Relaxed surfaces of Ca2KPdSbO6 (C2/c)

Miller indices refer to the conventional cell with roughly a = 9.3 Å, b = 9.7 Å, c = 6.8 Å, beta = 91.5°. A slab's termination, or an adsorbate's site, needn't be the most stable one. Unless it was free, the lattice is the bulk crystal's, which may come from another functional.

A (31-1) slab (16 Ca, 8 K, 48 O, 8 Pd and 8 Sb atoms), relaxed in r2SCAN+rVV10 with the first 38 atoms held:
88
Lattice="9.5309 0 0 -0.3667 11.8665 0 0 0 26.9689" pbc="T T F"
O 0.063 8.108 11.34
O 4.989 8.206 11.348
Ca 2.273 7.589 11.471
O 1.526 10.566 11.472
K 5.472 5.49 11.639
O 1.175 5.474 11.761
O 1.435 2.739 11.892
Sb -0.084 3.913 12.117
Sb -0.267 9.846 12.117
O 7.929 5.086 12.341
O 8.189 2.351 12.472
K 3.892 2.335 12.594
Ca 7.091 0.236 12.763
O 7.471 9.126 12.761
O 4.008 11.486 12.886
O 8.934 11.584 12.894
O 3.517 6.616 13.251
Ca 8.573 7.034 13.321
Pd 2.376 10.368 13.316
Ca 5.273 8.745 13.648
Pd 1.939 5.411 13.652
O 0.798 9.163 13.718
O 4.912 4.195 14.075
O 0.307 4.293 14.083
Ca 7.122 3.676 14.206
O 6.375 6.653 14.207
K 0.79 1.578 14.375
O 6.024 1.562 14.497
O 5.917 10.693 14.628
Sb 4.765 0 14.852
Sb 4.582 5.933 14.852
O 3.247 1.174 15.077
O 3.14 10.305 15.208
K 8.374 10.289 15.33
O 2.789 5.214 15.497
Ca 2.043 8.19 15.498
O 8.857 7.574 15.621
O 4.252 7.671 15.629
O 3.468 2.846 8.042
Pd 1.834 1.597 8.394
O 5.13 0.225 8.521
Ca 4.968 4.701 8.471
O 0.229 0.535 8.749
O 6.437 2.817 8.741
O 5.931 6.728 8.651
K 0.704 9.89 8.774
Ca 7.371 0.004 8.985
O 5.668 9.576 9.212
Sb 4.734 1.907 9.325
Sb 4.597 7.868 9.415
O 2.982 8.903 9.447
O 3.491 6.227 9.718
K 8.355 6.298 9.818
O 2.935 1.064 9.97
Ca 2.247 4.1 10.136
O 9.072 3.74 10.176
O 4.395 3.538 10.393
Ca 3.789 10.903 10.389
Pd 7.418 2.556 10.532
O 8.178 10.532 10.519
O 5.958 1.165 10.861
Ca 0.725 0.817 10.979
Pd 6.589 9.367 10.957
Ca 3.957 3.095 15.99
Pd 7.257 6.412 16.012
O 8.255 2.748 16.108
Pd 6.795 1.357 16.437
O 5.668 5.248 16.45
O 0.287 0.374 16.576
Ca 0.526 4.876 16.58
O 5.141 0.172 16.793
Ca 2.068 11.679 16.832
O 1.747 2.849 16.999
K 5.492 9.482 17.151
O 0.824 9.552 17.251
O 1.333 6.876 17.522
Sb -0.052 2.006 17.644
Sb 9.25 7.911 17.554
O 8.178 6.203 17.757
Ca 6.842 3.909 17.984
O 7.776 1.096 18.228
O 4.453 3.378 18.22
K 3.611 5.889 18.194
O 7.916 9.051 18.318
O 9.083 3.688 18.448
Ca 8.878 11.078 18.498
Pd 2.848 2.316 18.575
O 1.214 1.067 18.927

A (001) slab (8 Ca, 4 K, 24 O, 4 Pd and 4 Sb atoms), relaxed in r2SCAN+rVV10 with the first 16 atoms held:
44
Lattice="6.8048 0 0 -0.2662 6.7996 0 0 0 28.2552" pbc="T T F"
Sb 6.665 3.393 11.847
O 4.869 2.472 12.15
O 5.743 5.025 12.317
Ca 2.708 1.569 12.571
O 3.267 6.186 13.249
K 6.262 0.502 13.519
Pd 1.926 4.672 13.519
O 0.465 3.273 13.788
Ca 5.057 4.012 14.467
O 1.723 0.843 14.721
O 4.239 1.816 14.887
Sb 3.123 6.786 15.19
O 2.273 4.955 15.494
O 4.789 5.928 15.66
Ca 1.455 2.76 15.914
O 6.047 3.499 16.592
O 4.558 6.257 7.45
Ca 4.687 4.101 7.95
O 1.569 0.698 8.152
O 3.912 2.027 8.285
Sb 3.317 0.054 8.411
O 2.771 4.915 8.938
Ca 1.68 2.791 9.298
O 5.967 3.675 9.849
K 0.079 6.301 10.095
Pd 4.602 2.155 10.167
O 3.553 0.452 10.372
O 0.801 1.789 11.245
Ca 3.721 5.135 11.277
O 1.612 4.306 11.494
Pd 4.625 2.086 16.864
K 0.285 6.219 16.919
O 3.243 0.59 17.086
O 0.745 1.73 17.921
Ca 3.883 5.291 17.956
O 1.764 4.231 18.187
Sb 6.672 3.325 18.626
O 4.9 2.372 18.838
O 5.886 5.04 18.952
Ca 2.643 1.622 19.163
O 3.031 6.372 19.858
Pd 1.982 4.741 20.087
O 0.846 3.028 20.33
K 5.927 0.322 20.39

A (510) slab (24 Ca, 12 K, 72 O, 12 Pd and 12 Sb atoms), relaxed in r2SCAN+rVV10 with the first 49 atoms held:
132
Lattice="6.6868 0 0 0.0136 24.9742 0 0 0 27.6473" pbc="T T F"
O 5.291 12.933 11.857
Pd 5.015 3 12.004
Ca 2.628 18.988 12.004
O 4.753 17.878 12.119
O 6.385 6.666 12.25
Ca 5.972 20.686 12.331
Ca 0.729 13.922 12.376
Sb 6.694 17.304 12.353
O 0.302 2.967 12.456
O 1.947 16.73 12.587
Pd 1.672 6.633 12.703
Ca 4.072 15.619 12.703
O 1.41 21.674 12.85
O 3.645 6.496 13.135
K 5.015 8.907 13.14
O 2.882 23.985 13.09
O 0.475 18.965 13.221
O 6.212 0.302 13.338
Sb 3.35 22.12 13.28
K 1.672 10.359 13.419
O 3.041 12.771 13.424
O 3.818 20.256 13.469
O 5.291 22.567 13.71
Ca 2.615 3.647 13.857
Pd 5.015 12.633 13.857
O 4.74 2.537 13.972
O 6.385 16.3 14.103
Sb 6.68 1.963 14.206
Ca 5.958 5.345 14.183
Ca 0.729 23.555 14.229
O 0.302 12.601 14.309
O 1.934 1.389 14.44
Ca 4.058 0.279 14.555
Pd 1.672 16.267 14.555
O 1.396 6.334 14.702
O 2.869 8.644 14.943
O 3.645 16.129 14.988
K 5.015 18.541 14.993
O 0.461 3.624 15.074
Sb 3.337 6.78 15.132
O 6.212 9.935 15.191
O 3.805 4.915 15.322
K 1.672 19.993 15.272
O 3.041 22.404 15.277
O 5.277 7.226 15.563
Ca 2.615 13.281 15.71
Pd 5.015 22.267 15.709
O 4.74 12.17 15.825
O 6.371 0.959 15.956
O 0.707 21.487 7.311
Ca 3.098 24.462 7.833
O 0.741 24.736 7.77
O 4.998 23.309 8.203
Sb 0.22 22.955 8.34
O 4 1.45 8.396
Ca 6.324 1.621 8.405
O 6.613 12.625 8.646
O 5.487 19.66 8.567
Ca 0.94 19.724 8.855
Pd 1.732 12.321 9.053
Ca 4.093 21.256 9.138
O 2.179 22.916 9.106
O 2.852 4.668 9.287
K 5.043 14.468 9.318
O 1.455 2.305 9.377
Sb 3.312 2.869 9.528
O 6.145 5.967 9.511
O 3.748 11.997 9.552
K 1.776 16.17 9.782
O 3.051 19.26 9.789
O 5.283 3.126 10.002
O 0.583 9.32 10.225
Ca 2.882 9.444 10.159
Ca 5.942 11.228 10.229
Pd 5 18.718 10.198
O 6.558 22.378 10.239
Ca 0.697 4.345 10.447
Sb 6.599 7.551 10.447
O 4.753 8.174 10.386
O 0.33 18.307 10.601
Ca 3.967 6.061 10.741
O 1.868 7.025 10.72
Pd 1.761 22.213 10.888
O 1.418 12.054 11.03
O 2.926 14.352 11.17
K 4.932 24.285 11.235
O 3.741 21.979 11.334
O 6.268 15.647 11.418
O 3.101 2.811 11.503
Sb 3.375 12.467 11.459
K 1.541 0.659 11.561
O 3.764 10.589 11.783
Sb 6.665 11.59 16.081
Ca 5.928 14.93 16.068
O 0.28 22.102 16.13
Ca 0.802 8.197 16.306
O 1.949 11.09 16.273
Pd 1.631 0.851 16.366
Ca 4.14 9.794 16.547
O 1.361 16.006 16.542
O 2.935 18.319 16.576
O 3.607 0.533 16.858
O 0.457 13.29 16.95
Sb 3.29 16.441 16.953
K 5.353 3.669 17.094
O 3.013 7.101 17.06
O 3.747 14.58 17.265
O 5.24 16.886 17.386
Pd 5.03 6.902 17.515
K 1.976 4.869 17.695
O 4.906 22.083 17.721
Ca 2.794 22.912 17.742
O 0.165 6.593 17.819
O 6.374 10.63 17.772
O 2 20.738 17.999
Sb 0.146 21.333 17.965
Ca 6.001 24.454 17.973
Pd 1.714 10.588 18.201
Ca 0.686 17.613 18.206
O 6.08 19.605 18.163
Ca 3.772 19.319 18.308
O 1.329 0.596 18.386
O 3.535 10.56 18.593
Sb 3.17 1.083 18.709
K 5.001 12.595 18.801
O 2.912 16.99 18.85
O 3.557 2.867 18.909
O 0.65 22.91 18.878
K 1.67 14.311 19.088
Pd 4.918 16.548 19.363
O 4.132 24.577 19.355
O 0.031 16.161 19.726

A (311) slab (16 Ca, 8 K, 48 O, 8 Pd and 8 Sb atoms), relaxed in r2SCAN+rVV10 with the first 30 atoms held:
88
Lattice="9.5499 0 0 0.3469 11.8671 0 0 0 26.5103" pbc="T T F"
Pd 4.642 4.506 11.722
O 1.123 9.685 11.731
Ca 8.463 10.792 11.836
Sb 0.09 2.029 11.89
Ca 1.614 5.133 11.944
Sb 0.264 7.962 11.89
O 8.954 6.239 12.05
Pd 5.435 11.418 12.058
O 1.018 0.479 12.832
Ca 3.072 1.777 12.828
K 6.591 7.586 12.778
O 5.777 3.317 12.905
O 1.075 3.22 13.049
O 1.725 7.255 13.121
O 8.144 1.704 13.24
O 6.624 10.315 13.27
O 3.494 4.764 13.389
O 4.144 8.799 13.461
O 8.991 8.702 13.605
K 8.178 4.433 13.732
Ca 2.147 10.242 13.683
O 4.201 11.54 13.678
Pd 9.334 0.601 14.453
O 5.815 5.78 14.461
Sb 4.955 4.057 14.62
Ca 3.605 6.887 14.567
Sb 5.129 9.991 14.62
Ca 6.305 1.228 14.674
O 4.095 2.334 14.78
Pd 0.576 7.513 14.788
O 3.654 6.995 7.926
K 8.243 0.673 8.008
O 8.292 9.959 8.041
Ca 1.43 6.434 8.128
O 3.219 0.703 8.232
O 9.281 5.141 8.503
O 5.877 1.467 8.75
O 2.642 4.58 8.673
O 4.626 10.028 8.916
Pd 9.386 8.837 9.073
Ca 6.545 8.967 9.08
Sb 5.076 11.848 9.128
Sb 4.369 5.799 9.163
Ca 3.521 2.625 9.251
Pd 0.776 3.858 9.563
O 5.98 6.818 9.563
O 5.374 4.163 9.816
K 1.845 11.493 9.885
Ca 7.844 5.539 10.087
O 1.067 7.477 10.12
O 6.575 11.194 10.441
O 1.669 2.334 10.638
O 8.702 0.801 10.696
O 8.274 8.667 10.737
Ca 6.665 2.065 10.84
O 8.676 3.482 10.825
K 3.458 8.596 10.843
O 4.07 0.799 10.875
O 3.555 5.965 10.908
O 1.664 6.054 15.602
O 1.149 11.221 15.636
K 1.761 3.424 15.667
O 6.093 8.537 15.686
Ca 8.103 9.954 15.67
O 6.495 3.352 15.773
O 6.067 11.218 15.814
O 3.55 9.685 15.873
O 8.194 0.825 16.069
O 4.152 4.542 16.39
Ca 6.924 6.48 16.423
K 3.374 0.526 16.625
O 9.394 7.856 16.694
O 8.789 5.201 16.947
Pd 4.442 8.161 16.948
Sb 0.85 6.22 17.347
Ca 1.698 9.394 17.26
Sb 0.142 0.171 17.382
Ca 8.223 3.052 17.43
Pd 5.383 3.182 17.437
O 0.593 1.991 17.594
O 2.576 7.439 17.837
O 8.891 10.553 17.76
O 5.488 6.878 18.007
O 2 11.316 18.278
Ca 3.788 5.585 18.383
O 6.477 2.061 18.469
K 6.525 11.346 18.503
O 1.564 5.024 18.584

A (120) slab (20 Ca, 10 K, 60 O, 10 Pd and 10 Sb atoms), relaxed in r2SCAN+rVV10 with the first 46 atoms held:
110
Lattice="6.6868 0 0 0.0543 21.2646 0 0 0 27.9464" pbc="T T F"
Sb 0.02 7.409 11.797
Sb 3.391 18.041 11.797
O 6.398 5.413 12.096
O 4.767 7.948 12.102
O 6.253 13.506 12.132
K 5.069 20.924 12.229
Ca 5.972 3.078 12.259
Pd 1.685 5.038 12.351
O 5.331 17.98 12.414
O 3.659 4.614 12.511
O 3.818 1.918 12.629
Ca 2.642 8.728 12.901
Ca 4.099 12.537 12.869
O 2.923 19.347 13.142
O 3.082 16.651 13.259
O 1.41 3.284 13.357
Pd 5.056 16.226 13.42
K 1.672 0.341 13.541
Ca 0.769 18.187 13.511
O 0.488 7.759 13.639
O 1.974 13.316 13.669
O 0.343 15.851 13.675
Sb 3.35 3.224 13.973
Sb 6.721 13.856 13.973
O 6.412 11.861 14.272
O 4.78 14.396 14.278
O 6.266 19.953 14.308
K 5.029 6.107 14.405
Ca 5.985 9.525 14.435
Pd 1.699 11.486 14.527
O 5.291 3.163 14.59
O 3.673 11.061 14.687
O 3.832 8.365 14.805
Ca 4.113 18.984 15.045
Ca 2.656 15.175 15.077
O 2.882 4.53 15.318
O 3.041 1.834 15.435
O 1.423 9.732 15.532
Pd 5.015 1.409 15.596
Ca 0.729 3.37 15.687
K 1.685 6.789 15.717
O 0.502 14.207 15.815
O 1.988 19.764 15.844
O 0.302 1.034 15.851
Sb 3.364 9.671 16.149
Sb 6.734 20.304 16.149
O 5.84 0.45 7.811
O 5.246 5.216 8.678
K 6.622 9.411 8.733
Ca 3.973 21.056 8.667
O 0.112 2.959 9.162
O 1.396 11.379 9.244
O 1.85 0.429 9.263
Pd 4.822 3.5 9.27
Ca 0.78 5.119 9.385
Sb 6.601 0.991 9.464
O 2.945 4.215 9.621
Sb 3.266 11.578 9.683
O 4.596 1.587 9.913
O 6.307 7.117 9.936
K 5.035 14.418 10.068
O 6.433 20.284 10.057
Ca 5.923 18.171 10.245
Pd 1.696 19.889 10.215
O 3.711 19.481 10.383
O 4.034 16.753 10.474
Ca 4.106 6.002 10.638
O 5.263 11.571 10.625
Ca 2.524 2.295 10.791
O 2.923 13.084 10.854
O 1.427 18.054 11.175
O 0.384 1.382 11.334
O 3.077 10.35 11.302
K 1.751 15.251 11.347
O 1.964 6.842 11.429
Pd 5.016 9.827 11.431
Ca 0.775 11.694 11.415
O 0.295 9.416 11.566
O 6.459 18.297 16.38
Ca 5.979 16.018 16.531
Pd 1.739 17.885 16.515
O 4.791 20.87 16.518
O 6.317 5.065 16.612
K 5.004 12.461 16.599
O 3.678 17.362 16.644
O 5.327 9.658 16.772
O 3.831 14.628 17.093
Ca 4.176 4.152 17.155
Ca 2.594 0.446 17.308
O 1.492 16.141 17.322
O 2.721 10.959 17.472
O 3.044 8.231 17.563
Pd 5.058 7.823 17.731
Ca 0.831 9.541 17.701
O 0.322 7.428 17.889
K 1.72 13.294 17.878
O 2.104 4.861 18.033
O 0.448 20.595 18.01
O 3.756 2.232 18.326
Sb 3.489 16.134 18.264
Sb 0.099 5.457 18.483
Ca 5.92 1.328 18.561
Pd 1.879 2.948 18.677
O 4.85 6.018 18.683
O 5.359 16.333 18.702
O 6.588 3.489 18.785
K 0.132 18.301 19.214
O 1.454 1.231 19.268
Ca 2.782 6.656 19.279
O 0.86 5.998 20.135

A (22-1) slab (16 Ca, 8 K, 48 O, 8 Pd and 8 Sb atoms), relaxed in r2SCAN+rVV10 with the first 38 atoms held:
88
Lattice="6.8048 0 0 -0.2929 14.9903 0 0 0 29.3456" pbc="T T F"
Ca 5.064 4.153 12.136
O 1.45 11.979 12.228
Pd 4.313 14.457 12.382
O 2.279 5.495 12.514
K 5.989 10.752 12.466
Sb 6.672 1.536 12.767
O 3.966 12.567 13.021
K 0.257 7.31 13.069
Pd 1.932 3.605 13.153
O 4.796 6.083 13.307
Ca 1.182 13.909 13.399
O 1.662 1.681 13.726
Ca 2.435 10.389 13.846
O 5.774 14.849 13.752
O 2.986 8.054 13.942
O 5.75 2.692 14.011
Sb 3.13 6.051 14.284
O 3.273 4.049 14.626
O 0.509 9.411 14.557
Ca 3.824 1.714 14.722
O 4.597 10.421 14.842
O 0.192 12.245 14.816
Ca 4.784 13.184 15.169
O 1.463 6.02 15.261
Pd 4.327 8.498 15.415
K 6.002 4.793 15.499
O 2 14.526 15.547
Sb 6.392 10.567 15.8
K 0.27 1.35 16.102
O 3.98 6.608 16.054
Pd 1.653 12.636 16.186
O 4.809 0.124 16.34
Ca 1.195 7.95 16.432
O 5.787 8.889 16.785
O 1.383 10.712 16.759
Ca 2.448 4.429 16.879
O 2.999 2.095 16.975
O 5.47 11.723 17.044
Ca 2.31 7.251 8.112
O 0.366 6.27 8.342
O 2.714 5.129 8.44
O 0.156 9.14 8.782
O 4.486 7.385 8.952
Pd 4.205 5.338 9.549
Ca 4.798 9.929 9.503
O 2.069 11.46 9.549
Sb 6.405 7.406 9.664
K 0.118 13.358 9.948
Pd 1.711 9.572 10.062
Ca 1.402 4.834 10.328
O 4.813 11.931 10.329
O 3.546 3.679 10.473
O 1.532 7.55 10.454
O 5.911 5.685 10.651
Ca 2.777 1.503 11.02
O 2.938 14.074 10.988
O 5.659 8.489 11.104
Sb 3.074 12.073 11.163
O 3.182 9.96 11.436
O 0.825 0.378 11.553
O 0.538 3.165 11.728
Ca 3.653 7.6 11.677
O 4.876 1.393 11.844
Sb 3.14 0.036 17.376
O 0.478 3.536 17.55
O 3.014 13.028 17.603
Ca 3.566 10.578 17.759
O 0.287 6.331 17.85
O 4.588 4.608 18.098
O 1.389 0.175 18.229
Ca 4.728 7.393 18.247
O 2.468 8.362 18.191
Pd 4.384 2.574 18.463
K 5.719 13.849 18.561
Sb 6.508 4.718 18.902
O 4.064 0.692 19.015
Ca 1.318 2.135 19.119
Pd 1.893 6.706 19.086
K 0.314 10.33 19.173
O 4.665 9.452 19.565
O 1.568 4.704 19.749
O 5.835 3.066 19.853
O 5.74 5.953 20.181
Ca 3.83 4.844 20.362
O 3.223 7.016 20.537
O 1.952 9.639 21.005
Sb 3.674 8.892 21.151
K 0.31 7.648 21.577
